Relaxed structures: HfSi on InAs(110)

The contact is strained to fit the semiconductor's face, in one or more orientations, and the learned potential PET-MAD chose the terminations. DFT then relaxed each cell, with the semiconductor's middle held.

A periodic cell with two interfaces (As43Hf41In41Si32), relaxed in r2SCAN:
157
Lattice="4.319 6.1079 0 -8.6379 6.1079 0 -1.9599 5.6411 45.7601" pbc="T T T"
In -4.319 6.108 1.08
In 0 6.108 1.08
As -6.478 7.635 1.08
As -2.16 7.635 1.08
As 2.159 7.635 1.08
In -4.319 12.216 1.08
In -2.16 3.054 3.239
As -4.319 4.581 3.239
As 0 4.581 3.239
In -6.478 9.162 3.239
In -2.159 9.162 3.239
As -4.319 10.689 3.239
In -4.319 6.108 5.399
In 0 6.108 5.399
As -6.478 7.635 5.399
As -2.16 7.635 5.399
As 2.159 7.635 5.399
In -4.319 12.216 5.399
In -6.494 9.208 7.492
In -2.119 9.2 7.503
As -4.312 10.688 7.531
In -2.152 3.07 7.579
As -4.306 4.606 7.561
As 0.01 4.608 7.612
As -2.096 7.396 9.424
As -6.52 7.706 9.612
In -4.361 12.3 9.616
In -4.383 6.061 9.79
As 2.129 7.726 9.819
In 0.098 5.995 9.913
In -1.836 8.592 11.689
In -6.6 9.226 11.778
In -3.81 10.998 12.033
In -5.109 5.239 12.373
In 2.341 8.392 12.44
As 0.368 5.078 12.451
As -4.242 8.282 12.764
As -2.976 5.197 14.063
As -0.798 8.257 14.104
As -7.367 8.197 14.168
As -5.166 11.381 14.246
Hf -0.797 3.757 14.828
Hf 1.263 6.641 14.826
Hf -5.119 6.829 14.943
Hf -3.065 9.742 14.91
Hf -1.947 6.721 16.024
Hf 0.226 9.823 16.013
Hf -6.267 9.795 16.087
Hf -4.066 12.87 16.109
Si 2.31 8.325 16.743
Si 0.146 5.272 16.802
Si -2 11.374 16.81
Si -4.172 8.34 16.864
Si -4.071 5.974 17.513
Si -8.413 9.045 17.512
Si -1.902 9.024 17.493
Si -6.246 12.094 17.497
Hf -1.961 4.482 18.376
Hf -6.281 7.53 18.408
Hf 0.204 7.529 18.372
Hf -4.111 10.595 18.408
Hf -3.032 7.541 19.444
Hf -7.356 10.593 19.448
Hf -0.878 10.59 19.446
Hf -5.2 13.641 19.441
Si -0.815 5.963 20.31
Si -5.129 9.018 20.325
Si 1.347 9.016 20.307
Si -2.97 12.071 20.327
Si -3.086 5.284 20.929
Si -7.41 8.338 20.932
Si -0.923 8.337 20.928
Si -5.247 11.391 20.937
Hf -0.873 3.716 21.822
Hf -5.191 6.768 21.819
Hf 1.289 6.77 21.817
Hf -3.028 9.824 21.822
Hf -1.947 6.774 22.873
Hf -6.272 9.822 22.87
Hf 0.218 9.825 22.872
Hf -4.111 12.879 22.876
Si 0.152 5.288 23.753
Si -4.169 8.339 23.77
Si 2.311 8.338 23.764
Si -2.008 11.396 23.764
Si -4.051 5.973 24.367
Si -8.38 9.024 24.367
Si -1.889 9.025 24.37
Si -6.212 12.07 24.369
Hf -1.952 4.491 25.244
Hf -6.284 7.54 25.268
Hf 0.211 7.524 25.256
Hf -4.106 10.584 25.257
Hf -3.033 7.534 26.313
Hf -7.376 10.582 26.304
Hf -0.858 10.608 26.313
Hf -5.182 13.65 26.3
Si -0.833 5.934 27.242
Si -5.163 9.037 27.213
Si 1.356 9.066 27.216
Si -2.972 12.072 27.193
Si -0.906 8.332 27.751
Si -5.252 11.379 27.751
Si -3.071 5.306 27.871
Si -7.441 8.347 27.887
Hf -7.303 12.908 28.548
Hf -5.145 6.803 28.633
Hf -3.01 9.802 28.66
Hf -9.587 9.715 28.982
Hf -1.872 6.862 29.701
Hf 0.143 9.832 29.658
Hf -6.358 10.001 29.716
Hf -4.131 12.702 29.688
As -1.875 11.463 30.572
As -8.424 11.572 30.604
In -4.447 8.121 31.289
As 1.87 9.944 31.648
Hf -6.653 13.321 31.551
In -3.828 14.791 31.747
As -4.999 10.955 31.778
In -1.341 8.875 32.152
In -2.033 11.459 33.612
As -4.226 7.073 33.749
In -2.021 5.543 33.762
As 0.201 7.09 33.798
As -3.994 13.425 34.012
In -6.107 11.777 34.137
In -4.079 8.591 35.964
In 0.186 8.635 35.992
As -1.977 10.186 36.012
As 2.314 10.224 36.017
In -4.117 14.907 36.142
As -6.196 10.192 36.163
In -1.98 5.63 38.19
As -4.135 7.149 38.189
In -1.959 11.699 38.174
As -8.449 13.271 38.195
As -4.083 13.291 38.223
In -6.255 11.803 38.255
In -4.119 8.695 40.361
In 0.2 8.695 40.361
As -6.279 10.222 40.361
As -1.96 10.222 40.361
In -4.119 14.803 40.361
As -6.279 16.33 40.361
In -1.96 5.641 42.521
As -4.119 7.168 42.521
In -6.279 11.749 42.521
In -1.96 11.749 42.521
As -8.438 13.276 42.521
As -4.119 13.276 42.521
In -4.119 8.695 44.68
In 0.2 8.695 44.68
As -6.279 10.222 44.68
As -1.96 10.222 44.68
In -4.119 14.803 44.68
As -6.279 16.33 44.68
